Relaxed crystal structures

Mg11Mn2O13 (Immm), relaxed in r2SCAN+U:
{"group": "Immm", "cell": {"a": 2.995, "b": 4.248, "c": 39.133}, "sites": [["Mg", "2a", 0, 0, 0], ["Mg", "4i", 0, 0, 0.0755], ["Mg", "4i", 0, 0, 0.2314], ["Mg", "4i", 0, 0, 0.3072], ["Mg", "4i", 0, 0, 0.3861], ["Mg", "4i", 0, 0, 0.4621], ["Mn", "4i", 0, 0, 0.1534], ["O", "2d", 0.5, 0, 0.5], ["O", "4j", 0.5, 0, 0.0377], ["O", "4j", 0.5, 0, 0.1123], ["O", "4j", 0.5, 0, 0.1946], ["O", "4j", 0.5, 0, 0.2695], ["O", "4j", 0.5, 0, 0.3467], ["O", "4j", 0.5, 0, 0.4239]]}

Zn3Ni2Mn4O12 (C2/c), relaxed in r2SCAN+U:
{"group": "C2/c", "cell": {"a": 8.315, "b": 8.422, "c": 13.035, "beta": 107.79}, "sites": [["Zn", "4e", 0, 0.8646, 0.25], ["Zn", "8f", 0.1598, 0.3613, 0.5838], ["Ni", "8f", 0.0864, 0.2454, 0.1685], ["Mn", "4a", 0, 0, 0], ["Mn", "4c", 0.25, 0.25, 0], ["Mn", "8f", 0.1634, 0.493, 0.3338], ["O", "8f", 0.0229, 0.2248, 0.0041], ["O", "8f", 0.0747, 0.4946, 0.1775], ["O", "8f", 0.1043, -0.0005, 0.1632], ["O", "8f", 0.1562, 0.2703, 0.3293], ["O", "8f", 0.1733, 0.276, 0.843], ["O", "8f", 0.2385, 0.4942, 0.4865]]}

MgCo2Mn2O8 (Imm2), relaxed in r2SCAN+U:
{"group": "Imm2", "cell": {"a": 5.72, "b": 5.749, "c": 8.046}, "sites": [["Mg", "2a", 0, 0, 0], ["Co", "4c", 0.2471, 0, 0.3799], ["Mn", "4d", 0, 0.2448, 0.6246], ["O", "4c", 0.219, 0, 0.6161], ["O", "4c", 0.2774, 0, 0.1394], ["O", "4d", 0, 0.219, 0.3942], ["O", "4d", 0, 0.2783, 0.8641]]}

Mg11Mn2O13 (P-1), relaxed in r2SCAN+U:
{"group": "P-1", "cell": {"a": 6.719, "b": 6.714, "c": 6.717, "alpha": 107.41, "beta": 107.46, "gamma": 107.54}, "sites": [["Mg", "1a", 0, 0, 0], ["Mn", "2i", 0.6912, 0.2303, 0.0769], ["Mg", "2i", 0.386, 0.4646, 0.1554], ["Mg", "2i", 0.0758, 0.6935, 0.2296], ["Mg", "2i", 0.7716, 0.925, 0.3106], ["Mg", "2i", 0.4604, 0.1548, 0.3856], ["Mg", "2i", 0.155, 0.3845, 0.4605], ["O", "2i", 0.338, 0.1213, 0.0413], ["O", "2i", 0.0467, 0.3514, 0.1163], ["O", "2i", 0.7307, 0.586, 0.1963], ["O", "2i", 0.4271, 0.811, 0.2773], ["O", "2i", 0.1146, 0.0391, 0.3449], ["O", "2i", 0.8114, 0.2705, 0.4319], ["O", "1h", 0.5, 0.5, 0.5]]}
